Relaxed surfaces of Y3Ru (Pnma)

Miller indices refer to the conventional cell with roughly a = 7.2 Å, b = 9.2 Å, c = 6.3 Å. A slab's termination, or an adsorbate's site, needn't be the most stable one. Unless it was free, the lattice is the bulk crystal's, which may come from another functional.

A (010) slab (4 Ru and 12 Y atoms), relaxed in r2SCAN:
16
Lattice="6.3753 0 0 0 7.3172 0 0 0 23.3005" pbc="T T F"
Y 2.084 1.19 7.754
Y 1.104 4.848 7.754
Y 5.44 0.329 9.238
Y 4.123 3.988 9.238
Ru 0.386 2.795 9.393
Ru 2.801 6.454 9.393
Y 2.117 1.288 11.101
Y 1.07 4.946 11.101
Y 5.305 2.371 12.199
Y 4.258 6.03 12.199
Ru 3.574 0.863 13.908
Ru 5.989 4.522 13.908
Y 2.252 3.329 14.062
Y 0.935 6.988 14.062
Y 5.271 2.469 15.547
Y 4.292 6.127 15.547

A (010) slab with H2O added as an adsorbate (2 H, 1 O, 4 Ru and 12 Y atoms), relaxed in r2SCAN with the first 8 atoms held:
19
Lattice="6.3753 0 0 0 7.3172 0 0 0 23.3005" pbc="T T F"
Y 2.084 1.19 6.504
Y 1.104 4.848 6.504
Y 5.44 0.329 7.988
Y 4.123 3.988 7.988
Ru 0.386 2.795 8.143
Ru 2.801 6.454 8.143
Y 2.117 1.288 9.851
Y 1.07 4.946 9.851
Y 5.296 2.365 10.95
Y 4.29 6.041 10.976
Ru 6.004 4.494 12.592
Y 2.273 3.394 12.815
Ru 3.496 0.876 12.854
Y 0.903 6.99 12.875
H 2.197 1.356 13.883
Y 5.308 2.305 14.319
Y 4.467 6.141 14.372
O 6.183 0.24 14.998
H 0.483 0.089 15.673

A (010) slab with H2O added as an adsorbate (2 H, 1 O, 4 Ru and 12 Y atoms), relaxed in r2SCAN with the first 8 atoms held:
19
Lattice="6.3753 0 0 0 7.3172 0 0 0 23.3005" pbc="T T F"
Y 2.084 1.19 6.504
Y 1.104 4.848 6.504
Y 5.44 0.329 7.988
Y 4.123 3.988 7.988
Ru 0.386 2.795 8.143
Ru 2.801 6.454 8.143
Y 2.117 1.288 9.851
Y 1.07 4.946 9.851
Y 5.317 2.368 10.971
Y 4.246 6.046 10.952
Ru 5.963 4.543 12.621
Ru 3.537 0.873 12.685
Y 2.304 3.351 12.777
Y 0.923 6.967 12.8
Y 4.25 6.142 14.31
Y 5.354 2.542 14.372
H 1.563 1.855 15.583
O 0.88 2.499 15.868
H 1.361 3.349 15.896

A (010) slab with NH3 added as an adsorbate (3 H, 1 N, 4 Ru and 12 Y atoms), relaxed in r2SCAN with the first 8 atoms held:
20
Lattice="6.3753 0 0 0 7.3172 0 0 0 23.3005" pbc="T T F"
Y 2.084 1.19 6.504
Y 1.104 4.848 6.504
Y 5.44 0.329 7.988
Y 4.123 3.988 7.988
Ru 0.386 2.795 8.143
Ru 2.801 6.454 8.143
Y 2.117 1.288 9.851
Y 1.07 4.946 9.851
Y 4.249 6.033 10.943
Y 5.311 2.373 10.969
Ru 3.53 0.863 12.645
Ru 5.998 4.54 12.637
Y 2.271 3.335 12.796
Y 0.917 6.99 12.812
Y 4.253 6.149 14.281
Y 5.307 2.525 14.373
H 1.212 2.036 16.163
N 0.41 2.622 16.403
H 0.769 3.573 16.477
H 0.086 2.333 17.321
